Relaxed structures from a DFT study of gaseous Fe(CO)2; name: dicarbonyliron

They can include metastable forms and fragments. An ion may have rearranged or come apart. Learned potentials proposed many of the starting structures.

The neutral form of Fe(CO)2 (2 C, 1 Fe and 2 O atoms, triplet), relaxed in ωB97X-D3(BJ):
5
pbc="F F F"
Fe 0 0.002 -0.002
C -0.845 1.038 1.241
O -1.372 1.684 2.016
C 0.845 -1.038 -1.242
O 1.371 -1.686 -2.014

The cation of Fe(CO)2 (2 C, 1 Fe and 2 O atoms, charge +1, quartet), relaxed in ωB97X-D3(BJ):
5
pbc="F F F"
Fe 0 0 0
C -0.91 1.115 1.344
O -1.427 1.749 2.107
C 0.91 -1.115 -1.344
O 1.427 -1.749 -2.107

The anion of Fe(CO)2 (2 C, 1 Fe and 2 O atoms, charge -1, doublet), relaxed in ωB97X-D3(BJ):
5
pbc="F F F"
Fe 0 0 0
C -0.833 1.039 1.224
O -1.374 1.715 2.019
C 0.832 -1.039 -1.224
O 1.374 -1.715 -2.019
